Relaxed crystal structures

K2CoBr4 (P21/m), relaxed in r2SCAN+U:
{"group": "P2_1/m", "cell": {"a": 7.337, "b": 7.458, "c": 9.077, "beta": 108.51}, "sites": [["K", "2e", 0.2149, 0.25, 0.5509], ["K", "2e", 0.2704, 0.25, 0.0699], ["Co", "2e", 0.2233, 0.75, 0.298], ["Br", "4f", 0.0037, 0.0014, 0.2386], ["Br", "2e", 0.4031, 0.75, 0.5722], ["Br", "2e", 0.4205, 0.75, 0.1295]]}

Rb2CoBr4 (P21/m), relaxed in r2SCAN+U:
{"group": "P2_1/m", "cell": {"a": 7.279, "b": 7.544, "c": 9.753, "beta": 109.67}, "sites": [["Rb", "2e", 0.1994, 0.25, 0.5384], ["Rb", "2e", 0.3001, 0.25, 0.0838], ["Co", "2e", 0.2036, 0.75, 0.2855], ["Br", "4f", -0.0121, 1.0025, 0.2237], ["Br", "2e", 0.3673, 0.75, 0.548], ["Br", "2e", 0.419, 0.75, 0.1437]]}

CoThI4Br2 (C2), relaxed in r2SCAN+U:
{"group": "C2", "cell": {"a": 7.397, "b": 12.465, "c": 7.537, "beta": 108.09}, "sites": [["Co", "2a", 0, 0.15, 0], ["Th", "2a", 0, 0.8241, 0], ["Br", "4c", 0.2054, -0.004, 0.2195], ["I", "4c", 0.2322, 0.3068, 0.2409], ["I", "4c", 0.2333, 0.1511, 0.7631]]}

CoZrI4Br2 (C2/m), relaxed in r2SCAN+U:
{"group": "C2/m", "cell": {"a": 13.128, "b": 10.099, "c": 14.605, "beta": 137.55}, "sites": [["Zr", "2a", 0, 0, 0], ["Zr", "2c", 0, 0, 0.5], ["Co", "4i", -0.0085, 0, 0.2445], ["I", "4i", 0.2309, 0, 0.2986], ["I", "4i", 0.2402, 0, 1.0197], ["I", "8j", -0.006, 0.2064, 0.3539], ["Br", "4g", 0, 0.2515, 0], ["Br", "4i", 0.2871, 0, 0.6845]]}

CoThI5Br (P1), relaxed in r2SCAN+U:
{"group": "P1", "cell": {"a": 7.415, "b": 7.392, "c": 8.34, "alpha": 89.04, "beta": 116.8, "gamma": 120.83}, "sites": [["Co", "1a", 0, 0, 0], ["Th", "1a", 0.3309, 0.6622, 0.0105], ["I", "1a", 0.1431, 0.2324, 0.7592], ["Br", "1a", 0.1675, 0.3802, 0.2198], ["I", "1a", 0.4709, 0.0813, 0.2428], ["I", "1a", 0.5266, 0.9146, 0.7654], ["I", "1a", 0.8364, 0.6054, 0.7671], ["I", "1a", 0.8561, 0.7779, 0.2476]]}

CoThI5Br (P-1), relaxed in r2SCAN+U:
{"group": "P-1", "cell": {"a": 7.448, "b": 7.379, "c": 14.344, "alpha": 87.44, "beta": 91.3, "gamma": 121.07}, "sites": [["Co", "2i", 0.0013, -0.0203, 0.2508], ["Th", "2i", 0.3274, 0.6412, 0.2555], ["I", "2i", 0.3118, 0.3027, 0.1313], ["Br", "2i", 0.0169, 0.2794, 0.3578], ["I", "2i", 0.3039, -0.0336, 0.3738], ["I", "2i", 0.6888, 0.9876, 0.1343], ["I", "2i", 0.9997, 0.6765, 0.1342], ["I", "2i", 0.6896, 0.6703, 0.3755]]}

CoThI5Br (P21), relaxed in r2SCAN+U:
{"group": "P2_1", "cell": {"a": 7.588, "b": 11.955, "c": 8.762, "beta": 106.97}, "sites": [["Th", "2a", 0.0037, 0, 0.2884], ["Co", "2a", -0.051, 0.2513, -0.0092], ["I", "2a", 0.1668, 0.2417, 0.2859], ["I", "2a", 0.7351, 0.0756, 0.9483], ["I", "2a", 0.8399, 0.7584, 0.2004], ["I", "2a", 0.2644, 0.9269, 1.0758], ["I", "2a", 0.2913, 0.9323, 0.5815], ["Br", "2a", 0.742, 0.0564, 0.4298]]}

CoThI4Br2 (C2/m), relaxed in r2SCAN+U:
{"group": "C2/m", "cell": {"a": 13.694, "b": 9.938, "c": 15.474, "beta": 138.04}, "sites": [["Th", "2a", 0, 0, 0], ["Th", "2c", 0, 0, 0.5], ["Co", "4i", 0.991, 0, 0.2442], ["I", "4i", 0.2282, 0, 0.3046], ["I", "4i", 0.2378, 0, 0.0081], ["I", "8j", 0.9913, 0.2145, 0.3435], ["Br", "4g", 0, 0.2752, 0], ["Br", "4i", 0.2987, 0, 0.6859]]}

CoThI5Br (C2/m), relaxed in r2SCAN+U:
{"group": "C2/m", "cell": {"a": 13.727, "b": 10.35, "c": 15.389, "beta": 137.2}, "sites": [["Th", "2a", 0, 0, 0], ["Th", "2c", 0, 0, 0.5], ["Co", "4i", 0.9865, 0, 0.241], ["I", "4i", 0.2223, 0, 0.3013], ["I", "4i", 0.2368, 0, 0.0091], ["I", "8j", 0.9819, 0.2065, 0.3372], ["I", "4g", 0, 0.2871, 0], ["Br", "4i", 0.2922, 0, 0.6718]]}

CoZrBr6 (P21), relaxed in r2SCAN+U:
{"group": "P2_1", "cell": {"a": 6.964, "b": 10.949, "c": 7.89, "beta": 108.64}, "sites": [["Zr", "2a", 0.0056, 0, 0.2956], ["Co", "2a", 0.9518, 0.255, 0.9974], ["Br", "2a", 0.1692, 0.2238, 0.3052], ["Br", "2a", 0.7368, 0.0787, 0.966], ["Br", "2a", 0.8393, 0.7784, 0.1972], ["Br", "2a", 0.2438, 0.9398, 0.0793], ["Br", "2a", 0.2806, 0.9294, 0.5664], ["Br", "2a", 0.7523, 0.0573, 0.4441]]}
